Relaxed structures: R-3m SrSn2As2(0001) on Pm-3m Ti3InN(100)

6 cells of SrSn2As2(0001) on 5 of Ti3InN(100), with [1-210] along [010]; the film is strained by −1.2% and −4.9% in the plane and +3.7% along its normal. The learned potential PET-MAD placed the film on the substrate, for up to three pairs of terminations. DFT then relaxed up to 6 Å on each side of the interface, with the rest of the substrate held and the rest of the film rigid, and the same atoms of each slab alone.

The interface (24 As, 15 In, 15 N, 24 Sn, 12 Sr and 45 Ti atoms), relaxed in r2SCAN+rVV10:
135
Lattice="4.1785 0 0 0 20.8927 0 0 0 43.2" pbc="T T F"
In 4.177 4.176 7.033
In 4.177 8.355 7.033
In 4.177 12.533 7.033
In 4.177 16.712 7.033
In 4.177 20.89 7.033
Ti 2.088 2.089 7.221
Ti 2.088 6.268 7.221
Ti 2.088 10.447 7.221
Ti 2.088 14.625 7.221
Ti 2.088 18.804 7.221
Ti 2.091 0.002 9.154
Ti 4.174 2.088 9.15
Ti 2.091 4.18 9.154
Ti 4.174 6.267 9.15
Ti 2.091 8.359 9.154
Ti 4.174 10.445 9.15
Ti 2.091 12.537 9.154
Ti 4.174 14.624 9.15
Ti 2.091 16.716 9.154
Ti 4.174 18.803 9.15
N 2.086 2.091 9.274
N 2.086 6.269 9.274
N 2.086 10.448 9.274
N 2.086 14.626 9.274
N 2.086 18.805 9.274
In 0.001 0.003 11.3
Ti 2.092 2.092 11.311
In 0.001 4.181 11.3
Ti 2.092 6.27 11.311
In 0.001 8.36 11.3
Ti 2.092 10.449 11.311
In 0.001 12.539 11.3
Ti 2.092 14.627 11.311
In 0.001 16.717 11.3
Ti 2.092 18.806 11.311
Ti 2.077 0.002 13.425
N 2.045 2.093 13.371
Ti 4.133 2.082 13.4
Ti 2.062 4.185 13.404
Ti 0.015 6.278 13.421
N 2.104 6.279 13.375
Ti 2.082 8.368 13.411
N 2.079 10.46 13.38
Ti 4.167 10.463 13.405
Ti 2.108 12.549 13.416
Ti 0.021 14.642 13.413
N 2.114 14.641 13.379
Ti 2.117 16.731 13.402
Ti 0.025 18.811 13.418
N 2.113 18.811 13.394
Ti 2.03 2.088 15.453
In 4.114 4.184 15.529
Ti 2.009 6.285 15.464
In 4.148 8.382 15.545
Ti 2.118 10.47 15.469
In 0.07 12.563 15.545
Ti 2.155 14.702 15.47
Ti 2.113 18.77 15.509
In 0.047 16.75 15.565
In 4.158 20.88 15.559
N 2.157 2.098 17.495
N 2.256 10.483 17.523
N 2.295 14.668 17.529
Ti 1.976 4.2 17.598
N 1.834 6.289 17.625
Ti 3.923 6.286 17.563
Ti 2.002 8.399 17.645
N 2.01 18.802 17.552
Ti 0.056 2.121 17.746
Ti 2.253 12.589 17.714
Ti 0.189 14.732 17.672
Ti 2.067 20.878 17.692
Ti 0.159 10.457 17.76
Ti 2.185 16.732 17.86
Ti 4.109 18.72 17.874
Sn 4.091 20.827 19.597
Sn 0.114 12.653 19.654
Sn 0.625 16.026 20.186
Sn 3.297 6.127 20.271
Sn 0.98 2.7 20.448
Sn 1.015 9.513 20.399
As 2.855 17.748 20.61
As 3.092 3.851 21.748
As 1.185 7.133 21.686
As 3.093 10.623 21.703
As 1.006 14.017 21.782
As 1.073 0.383 21.86
Sr 0.957 18.738 23.347
Sr 3.06 15.251 23.555
Sr 3.095 1.379 23.722
Sr 3.184 8.29 23.688
Sr 1.004 11.754 23.664
Sr 1.006 4.834 23.762
As 1.009 2.466 25.672
As 3.098 5.948 25.672
As 1.009 9.43 25.672
As 3.098 12.912 25.672
As 1.009 16.394 25.672
As 3.098 19.877 25.672
Sn 1.01 0.137 27.078
Sn 3.099 3.619 27.078
Sn 1.01 7.101 27.078
Sn 3.099 10.584 27.078
Sn 1.01 14.066 27.078
Sn 3.099 17.548 27.078
Sn 3.095 1.288 29.413
Sn 1.006 4.77 29.413
Sn 3.095 8.252 29.413
Sn 1.006 11.735 29.413
Sn 3.095 15.217 29.413
Sn 1.006 18.699 29.413
As 1.008 2.445 30.824
As 3.097 5.927 30.824
As 1.008 9.409 30.824
As 3.097 12.891 30.824
As 1.008 16.373 30.824
As 3.097 19.855 30.824
Sr 1.007 0.1 32.859
Sr 3.096 3.583 32.859
Sr 1.007 7.065 32.859
Sr 3.096 10.547 32.859
Sr 1.007 14.029 32.859
Sr 3.096 17.511 32.859
As 3.099 1.236 34.84
As 1.01 4.718 34.84
As 3.099 8.2 34.84
As 1.01 11.682 34.84
As 3.099 15.164 34.84
As 1.01 18.646 34.84
Sn 1.01 2.371 36.275
Sn 3.1 5.853 36.275
Sn 1.01 9.335 36.275
Sn 3.1 12.817 36.275
Sn 1.01 16.299 36.275
Sn 3.1 19.782 36.275

The strained slab of R-3m SrSn2As2(0001) alone (24 As, 24 Sn and 12 Sr atoms), relaxed in r2SCAN+rVV10:
60
Lattice="4.1785 0 0 0 20.8927 0 0 0 30.24" pbc="T T F"
Sn 1.008 2.62 7.081
Sn 3.098 6.103 7.081
Sn 1.008 9.585 7.081
Sn 3.097 13.068 7.082
Sn 1.008 16.549 7.081
Sn 3.098 20.033 7.082
As 1.008 0.282 8.516
As 3.097 3.764 8.516
As 1.008 7.246 8.516
As 3.097 10.728 8.516
As 1.008 14.21 8.515
As 3.097 17.692 8.516
Sr 3.097 1.416 10.54
Sr 1.008 4.898 10.54
Sr 3.097 8.38 10.54
Sr 1.008 11.862 10.54
Sr 3.097 15.344 10.54
Sr 1.008 18.826 10.54
As 1.009 2.542 12.547
As 3.098 6.024 12.547
As 1.009 9.506 12.547
As 3.098 12.988 12.547
As 1.009 16.47 12.547
As 3.098 19.952 12.547
Sn 1.01 0.213 13.953
Sn 3.099 3.695 13.953
Sn 1.01 7.177 13.953
Sn 3.099 10.659 13.953
Sn 1.01 14.141 13.953
Sn 3.099 17.623 13.953
Sn 3.095 1.364 16.288
Sn 1.006 4.846 16.288
Sn 3.095 8.328 16.288
Sn 1.006 11.81 16.288
Sn 3.095 15.292 16.288
Sn 1.006 18.774 16.288
As 1.008 2.52 17.699
As 3.097 6.002 17.699
As 1.008 9.485 17.699
As 3.097 12.967 17.699
As 1.008 16.449 17.699
As 3.097 19.931 17.699
Sr 1.007 0.176 19.734
Sr 3.096 3.658 19.734
Sr 1.007 7.14 19.734
Sr 3.096 10.623 19.734
Sr 1.007 14.105 19.734
Sr 3.096 17.587 19.734
As 3.099 1.311 21.715
As 1.01 4.793 21.715
As 3.099 8.275 21.715
As 1.01 11.758 21.715
As 3.099 15.24 21.715
As 1.01 18.722 21.715
Sn 1.01 2.447 23.15
Sn 3.1 5.929 23.15
Sn 1.01 9.411 23.15
Sn 3.1 12.893 23.15
Sn 1.01 16.375 23.15
Sn 3.1 19.857 23.15

The interface (24 As, 15 In, 15 N, 24 Sn, 12 Sr and 45 Ti atoms), relaxed in r2SCAN+rVV10:
135
Lattice="4.1785 0 0 0 20.8927 0 0 0 43.2" pbc="T T F"
N 2.089 2.086 6.958
N 2.089 6.265 6.958
N 2.089 10.444 6.958
N 2.089 14.622 6.958
N 2.089 18.8 6.958
Ti 4.175 2.089 7.211
Ti 2.086 4.175 7.212
Ti 4.175 6.267 7.211
Ti 2.086 8.354 7.212
Ti 4.175 10.446 7.211
Ti 2.086 12.532 7.212
Ti 4.175 14.624 7.211
Ti 2.086 16.711 7.212
Ti 4.175 18.803 7.211
Ti 2.086 20.889 7.212
In 4.176 0.002 9.2
Ti 2.086 2.091 9.187
In 4.176 4.18 9.2
Ti 2.086 6.269 9.187
In 4.176 8.359 9.2
Ti 2.086 10.448 9.187
In 4.176 12.537 9.2
Ti 2.086 14.626 9.187
In 4.176 16.716 9.2
Ti 2.086 18.805 9.187
Ti 2.089 0.003 11.267
N 2.084 2.092 11.292
Ti 4.171 2.086 11.267
Ti 2.089 4.182 11.267
N 2.084 6.27 11.292
Ti 4.171 6.265 11.267
Ti 2.089 8.36 11.267
N 2.084 10.449 11.292
Ti 4.171 10.443 11.267
Ti 2.089 12.539 11.267
N 2.084 14.627 11.292
Ti 4.171 14.622 11.267
Ti 2.089 16.717 11.267
N 2.084 18.806 11.292
Ti 4.171 18.8 11.267
Ti 2.103 2.085 13.344
In 0.015 4.184 13.337
In 0.01 20.886 13.335
Ti 2.095 6.284 13.366
In 4.175 8.367 13.368
Ti 2.087 10.457 13.388
In 4.177 12.527 13.388
Ti 2.09 14.597 13.383
In 0.002 16.701 13.362
Ti 2.094 18.795 13.361
Ti 2.111 0.002 15.389
Ti 0.023 2.08 15.362
N 2.116 2.088 15.418
Ti 2.131 4.17 15.382
Ti 0.031 6.252 15.406
Ti 2.071 8.348 15.445
Ti 2.092 16.716 15.425
Ti 0.023 18.823 15.397
N 2.108 18.806 15.447
N 2.116 6.258 15.458
N 2.063 10.445 15.495
Ti 4.152 10.427 15.488
Ti 2.094 12.53 15.499
N 2.087 14.618 15.48
Ti 4.175 14.627 15.471
Ti 2.061 2.074 17.443
In 0.034 0.05 17.522
In 0.066 4.115 17.5
Ti 2.201 6.153 17.479
Ti 2.01 10.313 17.548
Ti 2.052 14.759 17.524
In 4.175 16.797 17.545
Ti 2.195 18.876 17.474
In 4.137 8.263 17.572
In 0.029 12.532 17.573
Sn 3.333 5.631 20.143
Sn 1.3 2.023 20.195
Sn 1.401 9.198 20.246
Sn 1.499 15.801 20.231
Sn 3.264 19.3 20.161
Sn 3.313 12.448 20.412
As 3.444 3.238 21.586
As 1.209 6.776 21.567
As 3.548 16.999 21.64
As 1.166 20.53 21.581
As 3.508 10.139 21.805
As 1.249 13.572 21.821
Sr 3.348 0.826 23.66
Sr 1.34 4.33 23.666
Sr 3.354 7.775 23.726
Sr 1.367 18.21 23.698
Sr 1.363 11.246 23.795
Sr 3.38 14.731 23.774
As 1.315 1.938 25.732
As 3.404 5.42 25.732
As 1.315 8.902 25.732
As 3.404 12.384 25.732
As 1.315 15.866 25.732
As 3.404 19.349 25.732
Sn 3.405 3.091 27.137
Sn 1.316 6.574 27.137
Sn 3.405 10.056 27.137
Sn 1.316 13.538 27.137
Sn 3.405 17.02 27.137
Sn 1.316 20.502 27.137
Sn 3.401 0.76 29.472
Sn 1.312 4.242 29.472
Sn 3.401 7.724 29.472
Sn 1.312 11.207 29.472
Sn 3.401 14.689 29.472
Sn 1.312 18.171 29.472
As 1.313 1.917 30.883
As 3.403 5.399 30.883
As 1.313 8.881 30.883
As 3.403 12.363 30.883
As 1.313 15.845 30.883
As 3.403 19.327 30.883
Sr 3.402 3.055 32.919
Sr 1.313 6.537 32.919
Sr 3.402 10.019 32.919
Sr 1.313 13.501 32.919
Sr 3.402 16.983 32.919
Sr 1.313 20.465 32.919
As 3.405 0.708 34.899
As 1.316 4.19 34.899
As 3.405 7.672 34.899
As 1.316 11.154 34.899
As 3.405 14.636 34.899
As 1.316 18.118 34.899
Sn 1.316 1.843 36.334
Sn 3.406 5.325 36.334
Sn 1.316 8.807 36.334
Sn 3.406 12.289 36.334
Sn 1.316 15.772 36.334
Sn 3.406 19.254 36.334
